Relaxed point defects in PtSnTe (Pbca)

Each is one defect in a periodic cell, named by the atoms that it adds and removes. Nearby atoms may have rearranged, and its site needn't be the most stable one. Unless it was free, the lattice is the bulk crystal's, which may come from another functional.

One interstitial H atom (HPt16Sn16Te16), relaxed in r2SCAN with the lattice free:
49
Lattice="-6.5669 -6.6579 -0.0249 -6.5625 6.6536 0.0033 6.5432 -0.0255 -13.1547" pbc="T T T"
Sn -5.696 -1.169 -12.367
Sn -4.207 2.143 -12.346
Sn 2.357 2.156 -12.326
Sn 0.952 -1.101 -12.088
Pt -0.002 -5.436 -11.535
Pt -3.337 -2.111 -11.532
Pt 3.265 -2.135 -11.484
Pt -0.022 1.247 -11.51
Te -0.857 -2.923 -10.78
Te -2.509 0.418 -10.79
Te 4.083 0.419 -10.776
Te -0.822 3.742 -10.791
Te -4.124 -2.914 -8.99
Te -5.779 0.412 -8.987
Te -4.116 3.734 -8.952
Te 0.788 0.422 -8.945
Pt -3.277 -5.444 -8.274
Pt -6.623 -2.122 -8.273
Pt -3.289 1.205 -8.259
Pt -0.059 -2.12 -8.249
Sn -0.926 -4.514 -7.431
Sn -2.416 -1.183 -7.431
Sn -0.946 2.152 -7.429
Sn -2.408 5.476 -7.417
Sn -4.209 -5.467 -5.783
Sn -5.691 -2.149 -5.778
Sn -4.217 1.181 -5.763
Sn -5.693 4.518 -5.752
Pt -3.347 -1.207 -4.936
Pt -6.563 2.123 -4.926
Pt -0.008 2.114 -4.948
Pt -3.337 5.454 -4.919
Te -2.501 -3.733 -4.231
Te -7.409 -0.404 -4.217
Te -0.857 -0.408 -4.219
Te -2.505 2.914 -4.221
Te -5.781 -3.781 -2.482
Te -10.723 -0.38 -2.442
Te -4.136 -0.413 -2.397
Te -5.791 2.92 -2.396
Pt -6.679 -1.254 -1.735
Pt -9.848 2.134 -1.694
Pt -3.301 2.122 -1.685
Pt -6.628 5.458 -1.678
Sn -9.078 -2.131 -0.91
Sn -2.413 -2.133 -0.856
Sn -7.505 1.179 -0.857
Sn -0.936 1.198 -0.852
H -6.498 -2.116 -0.377
